Relaxed surfaces of Mo2Ti3Si3C (P63/mcm)

Miller indices refer to the conventional cell with roughly a = 7.3 Å, c = 5.1 Å. A slab's termination, or an adsorbate's site, needn't be the most stable one. Unless it was free, the lattice is the bulk crystal's, which may come from another functional.

A (0001) slab (8 C, 16 Mo, 24 Si and 24 Ti atoms), relaxed in r2SCAN:
72
Lattice="7.387 0 0 0 12.7947 0 0 0 25.015" pbc="T T F"
Mo 7.378 4.271 7.582
Mo 7.378 8.524 7.582
C 0.272 0 8.221
Si 2.253 3.917 8.508
Si 6.623 6.397 8.467
Si 2.253 8.878 8.508
Si 5.843 2.631 8.627
Si 5.843 10.164 8.627
Ti 5.685 0 8.744
Si 3.066 0 8.807
Ti 0.883 1.769 8.825
Ti 0.883 11.025 8.825
Ti 4.6 4.852 8.93
Ti 4.6 7.942 8.93
Ti 1.84 6.397 8.955
C 0.095 0 9.745
Mo 3.635 2.187 9.728
Mo 3.635 10.608 9.728
C 3.688 6.397 9.892
Mo 0.004 4.338 9.988
Mo 0.004 8.457 9.988
Si 4.346 0 11.077
Ti 1.685 0 11.233
Ti 6.525 1.488 11.189
Ti 6.525 11.307 11.189
Si 1.499 2.643 11.27
Si 5.212 3.785 11.263
Ti 2.851 4.919 11.275
Ti 5.431 6.397 11.266
Ti 2.851 7.875 11.275
Si 5.212 9.01 11.263
Si 1.499 10.152 11.27
Si 0.701 6.397 11.385
Mo 3.701 2.118 12.384
Mo 3.701 10.676 12.384
C 7.339 0 12.457
Mo 7.38 4.279 12.631
C 3.742 6.397 12.558
Mo 7.38 8.516 12.631
Si 2.993 0 13.63
Ti 5.65 0 13.749
Ti 0.843 1.478 13.74
Si 2.195 3.755 13.745
Si 2.195 9.04 13.745
Ti 0.843 11.317 13.74
Si 5.869 2.613 13.752
Ti 4.555 4.91 13.826
Ti 2.009 6.397 13.782
Ti 4.555 7.885 13.826
Si 5.869 10.182 13.752
Si 6.735 6.397 13.938
Mo 3.689 2.06 15.027
Mo 3.689 10.735 15.027
C 0.006 0 15.123
Mo 0.058 4.21 15.287
C 3.599 6.397 15.27
Mo 0.058 8.584 15.287
Ti 1.854 0 16.06
Ti 6.481 1.545 16.085
Ti 6.481 11.25 16.085
Ti 2.81 4.628 16.19
Si 0.627 6.397 16.208
Ti 2.81 8.167 16.19
Ti 5.396 6.397 16.271
Si 5.238 3.767 16.388
Si 5.238 9.028 16.388
Si 4.458 0 16.548
Si 1.441 2.481 16.507
Si 1.441 10.314 16.507
C 3.421 6.397 16.794
Mo 3.703 2.126 17.433
Mo 3.703 10.668 17.433

A (11-22) slab (10 C, 20 Mo, 30 Si and 30 Ti atoms), relaxed in r2SCAN:
90
Lattice="9.0093 0 0 0 12.7947 0 0 0 24.4877" pbc="T T F"
Si 0.507 0 7.529
C 6.119 0 7.813
Ti 4.787 1.518 7.754
Si 8.599 3.782 7.823
Si 8.599 9.013 7.823
Ti 4.787 11.277 7.754
C 1.523 6.397 7.993
Mo 1.514 2.18 8.07
Si 3.552 3.767 8.109
Mo 6.07 4.204 8.061
Ti 8.576 6.397 8.106
Mo 6.07 8.591 8.061
Si 3.552 9.027 8.109
Mo 1.514 10.615 8.07
Ti 3.592 6.397 8.194
Si 2.837 0 8.441
Ti 7.535 1.456 8.643
Ti 7.535 11.339 8.643
Si 6.166 6.397 9.274
Ti 1.61 4.906 9.501
Ti 1.61 7.889 9.501
Si 5.588 2.587 9.964
Si 5.588 10.208 9.964
Ti 5.403 0 10.094
C 7.543 0 10.119
Mo 3.019 2.111 10.115
Mo 7.487 4.279 10.123
C 3.037 6.397 10.123
Mo 7.487 8.516 10.123
Mo 3.019 10.683 10.115
Ti 0.735 0 10.247
Si 0.466 2.624 10.308
Si 0.466 10.171 10.308
Ti 4.49 4.918 10.731
Ti 4.49 7.877 10.731
Si 8.861 6.397 10.802
Si 3.203 0 11.574
Ti 7.579 1.475 11.682
Ti 7.579 11.32 11.682
Si 2.523 3.795 12.018
Si 2.523 9 12.018
C 0 0 12.244
Mo 4.505 2.141 12.244
Mo 0 4.269 12.244
Ti 2.376 6.397 12.165
C 4.505 6.397 12.244
Mo 0 8.526 12.244
Mo 4.505 10.654 12.244
Ti 6.634 6.397 12.323
Si 6.487 3.795 12.47
Si 6.487 9 12.47
Ti 1.431 1.475 12.805
Ti 1.431 11.32 12.805
Si 5.807 0 12.913
Si 0.148 6.397 13.685
Ti 4.52 4.918 13.757
Ti 4.52 7.877 13.757
Ti 8.274 0 14.241
Si 8.544 2.624 14.179
Si 8.544 10.171 14.179
C 1.466 0 14.368
Ti 3.606 0 14.394
Mo 5.991 2.111 14.372
Mo 1.523 4.279 14.364
C 5.973 6.397 14.365
Mo 1.523 8.516 14.364
Mo 5.991 10.683 14.372
Si 3.421 2.587 14.524
Si 3.421 10.208 14.524
Ti 7.4 4.906 14.987
Ti 7.4 7.889 14.987
Si 2.844 6.397 15.213
Ti 1.474 1.456 15.845
Ti 1.474 11.339 15.845
Si 6.173 0 16.047
Ti 5.417 6.397 16.293
Mo 7.495 2.18 16.418
Si 5.457 3.767 16.379
Mo 2.939 4.204 16.426
Ti 0.434 6.397 16.382
Mo 2.939 8.591 16.426
Si 5.457 9.027 16.379
Mo 7.495 10.615 16.418
C 7.487 6.397 16.495
C 2.89 0 16.675
Ti 4.222 1.518 16.734
Si 0.411 3.782 16.664
Si 0.411 9.013 16.664
Ti 4.222 11.277 16.734
Si 8.502 0 16.959

A (11-20) slab (6 C, 12 Mo, 18 Si and 18 Ti atoms), relaxed in r2SCAN:
54
Lattice="5.1575 0 0 0 12.7947 0 0 0 25.476" pbc="T T F"
Ti 3.868 0 7.526
Si 3.868 2.572 7.562
Si 3.868 10.223 7.562
Ti 1.289 1.59 8.266
Ti 1.289 11.205 8.266
Si 3.868 6.397 8.441
C 0.033 0 9.002
C 2.545 0 9.002
Mo 0.018 4.212 9.055
Mo 2.56 4.212 9.055
Mo 0.018 8.583 9.055
Mo 2.56 8.583 9.055
Si 1.289 6.397 9.463
Ti 3.868 1.459 9.965
Ti 3.868 11.336 9.965
Si 1.289 2.595 10.567
Si 1.289 10.2 10.567
Ti 1.289 0 10.722
Ti 3.868 6.397 11.066
Si 3.868 3.818 11.213
Si 3.868 8.977 11.213
Ti 1.289 4.928 11.86
Ti 1.289 7.867 11.86
Si 3.868 0 12.067
Mo 0 2.14 12.738
Mo 2.579 2.14 12.738
C 0 6.397 12.738
C 2.579 6.397 12.738
Mo 0 10.654 12.738
Mo 2.579 10.654 12.738
Si 1.289 0 13.409
Ti 3.868 4.928 13.616
Ti 3.868 7.867 13.616
Si 1.289 3.818 14.263
Si 1.289 8.977 14.263
Ti 1.289 6.397 14.41
Ti 3.868 0 14.754
Si 3.868 2.595 14.909
Si 3.868 10.2 14.909
Ti 1.289 1.459 15.511
Ti 1.289 11.336 15.511
Si 3.868 6.397 16.013
Mo 2.597 4.212 16.421
Mo 5.139 4.212 16.421
Mo 2.597 8.583 16.421
Mo 5.139 8.583 16.421
C 2.612 0 16.474
C 5.124 0 16.474
Si 1.289 6.397 17.035
Ti 3.868 1.59 17.21
Ti 3.868 11.205 17.21
Si 1.289 2.572 17.914
Si 1.289 10.223 17.914
Ti 1.289 0 17.95

A (10-10) slab (4 C, 8 Mo, 12 Si and 12 Ti atoms), relaxed in r2SCAN:
36
Lattice="5.1575 0 0 0 7.387 0 0 0 26.3083" pbc="T T F"
Si 3.868 1.581 7.337
Si 1.289 5.806 7.337
Mo 0 3.694 7.897
Mo 2.579 3.694 7.897
Ti 1.289 0.878 8.423
Ti 3.868 6.509 8.423
C 0 0 9.906
C 2.579 0 9.906
Ti 3.868 1.686 9.982
Si 1.289 3.012 9.957
Si 3.868 4.375 9.957
Ti 1.289 5.701 9.982
Ti 1.289 0.847 11.401
Ti 3.868 6.54 11.401
Mo 0 3.694 12.088
Mo 2.579 3.694 12.088
Si 3.868 1.503 12.565
Si 1.289 5.884 12.565
Si 1.289 2.191 13.743
Si 3.868 5.196 13.743
Mo 0 0 14.22
Mo 2.579 0 14.22
Ti 3.868 2.847 14.907
Ti 1.289 4.54 14.907
Ti 1.289 2.007 16.326
Ti 3.868 5.38 16.326
Si 3.868 0.681 16.351
C 0 3.694 16.402
C 2.579 3.694 16.402
Si 1.289 6.706 16.351
Ti 3.868 2.816 17.886
Ti 1.289 4.571 17.886
Mo 0 0 18.412
Mo 2.579 0 18.412
Si 1.289 2.113 18.971
Si 3.868 5.274 18.971

A (21-30) slab (10 C, 20 Mo, 30 Si and 30 Ti atoms), relaxed in r2SCAN:
90
Lattice="5.1575 0 0 0 19.5443 0 0 0 28.311" pbc="T T F"
Si 3.868 2.278 7.37
Ti 3.868 19.28 7.854
Ti 1.289 1.417 8.293
Si 3.868 16.771 8.375
Mo 0.002 4.138 8.601
Mo 2.577 4.138 8.601
Si 1.289 6.325 8.74
Ti 1.289 17.857 8.89
C 0.032 0.013 9.31
C 2.547 0.013 9.31
Si 3.868 9.281 9.775
Si 3.868 13.183 9.928
Ti 3.868 1.619 9.982
Ti 3.868 6.628 9.981
Mo 0.018 15.442 10.151
Mo 2.561 15.442 10.151
Si 1.289 2.857 10.361
Ti 1.289 8.295 10.547
Ti 3.868 18.304 10.529
Si 3.868 4.135 10.772
Mo 0.014 11.141 10.905
Mo 2.565 11.141 10.905
Si 1.289 13.362 10.929
Ti 1.289 0.338 11.008
Ti 1.289 5.372 11.198
Si 1.289 17.31 11.348
C 0 6.986 11.669
C 2.579 6.986 11.669
Si 3.868 16.232 12.202
Si 3.868 0.571 12.333
Ti 3.868 8.554 12.272
Ti 3.868 13.663 12.511
Mo 2.582 2.79 12.574
Mo 5.155 2.79 12.574
Si 1.289 9.813 12.665
Ti 3.868 5.704 12.817
Ti 1.289 15.243 13.031
Si 3.868 11.133 13.102
Ti 1.289 7.298 13.35
Mo 2.58 18.149 13.41
Mo 5.157 18.149 13.41
Ti 1.289 12.349 13.552
Si 1.289 0.832 13.657
Si 1.289 4.707 13.7
C 0 13.96 14.155
C 2.579 13.96 14.155
Si 3.868 3.67 14.611
Si 3.868 7.545 14.654
Ti 3.868 15.571 14.759
Mo 0.001 9.772 14.901
Mo 2.578 9.772 14.901
Ti 3.868 1.078 14.961
Si 1.289 16.788 15.209
Ti 3.868 12.677 15.28
Ti 1.289 2.672 15.494
Si 3.868 18.108 15.646
Mo 0.003 5.586 15.737
Mo 2.576 5.586 15.737
Ti 1.289 14.257 15.8
Si 1.289 7.805 15.978
Ti 1.289 19.366 16.039
Si 1.289 11.688 16.109
C 0 1.39 16.642
C 2.579 1.39 16.642
Si 3.868 10.611 16.963
Ti 3.868 3.004 17.113
Ti 3.868 8.038 17.303
Si 3.868 14.559 17.382
Mo 2.592 16.78 17.406
Mo 5.144 16.78 17.406
Si 1.289 4.241 17.539
Ti 3.868 0.081 17.764
Ti 1.289 9.616 17.782
Si 3.868 5.52 17.95
Mo 2.597 12.479 18.16
Mo 5.14 12.479 18.16
Ti 1.289 1.748 18.33
Ti 1.289 6.757 18.329
Si 1.289 14.737 18.383
Si 1.289 18.64 18.536
C 2.611 8.363 19.001
C 5.126 8.363 19.001
Ti 3.868 10.064 19.421
Si 3.868 2.051 19.571
Mo 2.581 4.238 19.71
Mo 5.156 4.238 19.71
Si 1.289 11.149 19.936
Ti 3.868 6.959 20.018
Ti 1.289 8.64 20.457
Si 1.289 6.098 20.941

A (31-40) slab (12 C, 24 Mo, 36 Si and 36 Ti atoms), relaxed in r2SCAN:
108
Lattice="5.1575 0 0 0 26.6343 0 0 0 27.9073" pbc="T T F"
Si 3.868 2.137 7.354
Ti 3.868 26.27 8.042
Ti 1.289 1.353 8.341
Mo 0.005 4.099 8.421
Mo 2.574 4.099 8.421
Si 1.289 6.293 8.379
Si 3.868 23.804 8.774
Si 3.868 9.36 9.146
Ti 1.289 24.937 9.19
C 0.033 0.035 9.469
C 2.546 0.035 9.469
Ti 3.868 6.701 9.596
Ti 3.868 1.696 10.004
Ti 1.289 8.407 10.02
Mo 0 11.265 10.214
Mo 2.579 11.265 10.214
Si 1.289 13.449 10.214
Si 1.289 2.964 10.281
Si 3.868 4.278 10.582
Mo 0.02 22.609 10.649
Mo 2.559 22.609 10.649
Si 3.868 20.336 10.683
Ti 3.868 25.524 10.782
Ti 1.289 5.546 10.907
Si 3.868 16.437 10.982
Ti 1.289 0.499 11.132
C 2.581 7.196 11.242
C 5.155 7.196 11.242
Ti 3.868 13.859 11.437
Si 1.289 20.612 11.641
Ti 3.868 8.813 11.731
Si 1.289 24.578 11.681
Ti 1.289 15.563 11.844
Mo 0.019 18.402 11.887
Mo 2.56 18.402 11.887
Si 1.289 10.092 12.029
Si 3.868 0.855 12.431
Si 3.868 11.43 12.379
Mo 2.581 3.087 12.489
Mo 5.155 3.087 12.489
Ti 3.868 6.01 12.496
Si 3.868 23.586 12.607
Ti 1.289 12.691 12.744
Ti 1.289 7.645 12.892
C 2.585 14.35 13.093
C 5.152 14.35 13.093
Ti 3.868 21.054 13.203
Si 1.289 5.091 13.457
Ti 3.868 15.979 13.566
Ti 1.289 22.678 13.557
Mo 2.582 25.612 13.645
Mo 5.155 25.612 13.645
Si 1.289 1.222 13.726
Si 1.289 17.261 13.838
Si 3.868 18.593 14.07
Si 3.868 7.998 14.181
Mo 0.003 10.242 14.262
Mo 2.576 10.242 14.262
Ti 3.868 13.176 14.35
Ti 1.289 19.875 14.342
Si 3.868 4.128 14.451
Ti 1.289 14.8 14.704
C 0.006 21.504 14.814
C 2.573 21.504 14.814
Ti 3.868 1.574 15.015
Ti 3.868 23.163 15.163
Si 1.289 12.268 15.3
Ti 1.289 3.21 15.411
Mo 0.003 6.132 15.418
Mo 2.576 6.132 15.418
Si 1.289 8.364 15.476
Si 1.289 24.423 15.529
Si 3.868 25.762 15.878
Mo 2.598 17.452 16.02
Mo 5.139 17.452 16.02
Ti 3.868 20.291 16.063
Ti 1.289 0.407 16.176
Si 3.868 11.276 16.226
Si 3.868 15.242 16.266
Ti 1.289 21.995 16.47
C 0.002 2.024 16.666
C 2.577 2.024 16.666
Ti 3.868 8.721 16.776
Si 1.289 19.417 16.925
Ti 3.868 3.673 17
Ti 1.289 10.33 17.126
Si 1.289 15.518 17.224
Si 1.289 4.942 17.326
Mo 2.599 13.245 17.259
Mo 5.138 13.245 17.259
Si 3.868 6.255 17.626
Si 3.868 22.405 17.693
Mo 0 24.589 17.693
Mo 2.579 24.589 17.693
Ti 3.868 0.813 17.887
Ti 1.289 7.523 17.903
Ti 1.289 2.518 18.311
C 2.612 9.184 18.438
C 5.125 9.184 18.438
Ti 3.868 10.917 18.717
Si 1.289 26.494 18.762
Si 1.289 12.05 19.133
Si 3.868 2.926 19.528
Mo 2.584 5.121 19.486
Mo 5.152 5.121 19.486
Ti 3.868 7.867 19.566
Ti 1.289 9.584 19.865
Si 1.289 7.083 20.554

A (21-31) slab (10 C, 20 Mo, 30 Si and 30 Ti atoms), relaxed in r2SCAN with the first 31 atoms held:
90
Lattice="9.0093 0 0 2.8765 12.3569 0 0 0 25.3023" pbc="T T F"
Ti 5.08 3.693 10.679
Si 7.876 8.753 10.696
Ti 5.862 6.676 10.769
Si 4.848 11.176 10.775
Mo 10.41 8.34 10.999
Ti 2.909 1.539 11.091
Mo 5.981 0.705 11.364
Si 7.634 4.858 11.384
C 4.429 5.427 11.729
Si 10.233 5.996 12.073
Mo 2.877 10.149 12.094
Ti 5.948 9.315 12.366
Mo 7.457 2.514 12.458
Ti 2.996 4.178 12.688
Si 6.886 12.035 12.682
Si 0.981 2.101 12.762
Ti 3.777 7.161 12.778
C 5.905 7.236 12.823
Si 7.952 0.014 12.885
Ti 8.032 7.311 12.868
Si 4.924 2.437 12.965
Ti 8.814 10.294 12.959
Mo 4.353 11.958 13.188
Ti 5.862 5.157 13.28
Mo 8.933 4.323 13.553
Si 10.586 8.476 13.574
C 7.381 9.045 13.918
Mo 2.952 1.41 14.283
Si 4.176 9.614 14.262
Ti 6.024 0.576 14.556
Mo 10.41 6.132 14.648
C 10.254 10.396 7.642
Si 7.156 11.228 7.771
Mo 5.923 2.864 7.969
Ti 9.041 2.145 8.148
Mo 4.33 7.558 8.233
C 0.054 0.066 8.293
Si 9.958 4.756 8.286
Si 6.89 7.163 8.325
Si 4.982 5.169 8.436
Ti 8.887 9.376 8.399
Ti 9.872 12.264 8.362
Ti 2.114 0.086 8.604
Si 1.902 7.597 8.554
Ti 2.995 3.172 8.725
Mo 7.455 4.644 8.843
Ti 2.854 10.342 8.76
Si 4.617 1.058 8.98
Mo 5.877 9.428 9.149
C 1.493 1.867 9.502
Mo 8.947 6.553 9.797
Si 7.297 2.36 9.926
Ti 3.021 5.779 10.174
Mo 7.391 11.237 10.319
Ti 9.083 0.59 10.543
Si 3.935 8.436 10.488
Si 9.955 10.874 10.567
C 2.976 3.621 10.656
Ti 9.837 3.586 10.655
Si 6.969 3.314 14.889
Si 3.967 5.769 14.941
Ti 5.941 7.805 14.938
Ti 6.691 10.769 14.935
C 8.838 10.862 14.988
Ti 10.998 10.906 15.004
Ti 8.864 1.535 15.094
Si 1.842 3.601 15.093
Si 7.876 6.06 15.179
Mo 4.407 3.239 15.321
Ti 8.812 8.71 15.504
Si 4.486 12.059 15.708
Mo 2.794 7.929 15.867
C 7.465 0.311 16.166
Mo 5.871 4.992 16.52
Si 4.354 1.035 16.623
Ti 8.875 4.094 16.679
Mo 4.376 9.77 16.828
Ti 8.857 11.345 16.918
Ti 1.981 2.046 17.096
Ti 6.806 2.084 17.074
Ti 2.817 5.054 17.086
Si 9.747 6.699 17.086
Si 6.982 9.463 17.246
Si 4.693 7.126 17.307
C 8.949 2.153 17.409
Mo 7.237 6.991 17.382
Si 10.878 9.769 17.379
Ti 11.794 12.35 17.517
Mo 5.883 11.647 17.674
Si 4.453 3.183 17.885

A (10-11) slab (6 C, 12 Mo, 18 Si and 18 Ti atoms), relaxed in r2SCAN with the first 20 atoms held:
54
Lattice="7.387 0 0 3.6935 8.2174 0 0 0 26.1968" pbc="T T F"
Ti 6.54 1.952 10.816
Mo 3.694 3.279 11.403
Si 9.576 5.38 11.365
Ti 1.694 0.809 11.738
Si 4.379 0.809 11.738
Si 5.883 4.456 12.11
Mo 7.387 6.557 12.072
C 7.387 1.619 12.741
Ti 10.233 7.884 12.659
Ti 8.234 3.57 12.824
Mo 3.694 4.897 13.41
Si 5.198 6.998 13.373
Si 3.009 2.428 13.745
Ti 5.693 2.428 13.745
Si 8.891 6.075 14.117
Mo 7.387 8.176 14.08
Ti 0.847 1.285 14.666
C 7.387 3.237 14.749
Ti 6.54 5.189 14.832
Si 5.883 0.399 15.38
Si 2.207 2.138 7.392
Mo 3.592 0.068 7.499
Si 8.072 5.86 7.729
Mo 7.516 3.333 8.036
Ti 5.503 5.927 7.988
Si 5.862 1.389 8.107
C 3.705 6.551 8.559
Ti 2.807 4.702 8.821
Ti 0.844 0.314 8.862
Si 5.185 3.678 9.158
Mo 3.679 1.607 9.413
Ti 9.413 7.389 9.629
Si 6.701 7.393 9.774
Si 1.507 2.795 10.063
Mo 7.381 4.891 10.057
Ti 4.562 6.254 10.704
C 3.677 8.178 10.715
Mo 3.69 6.554 15.424
Ti 9.101 4 15.721
Si 4.383 4.087 15.782
Mo 3.666 1.619 16.1
Si 5.904 7.662 16.084
Ti 6.504 2.827 16.628
C 7.399 4.83 16.742
Ti 8.284 6.806 16.866
Mo 3.744 8.154 17.416
Si 1.474 2.041 17.63
Ti 5.666 5.624 17.612
Si 3.05 5.63 17.8
Mo 3.741 3.146 18.026
Si 5.21 1.012 18.093
Ti 8.173 4.62 18.531
Ti 2.847 0.019 18.575
C 7.15 6.376 18.821
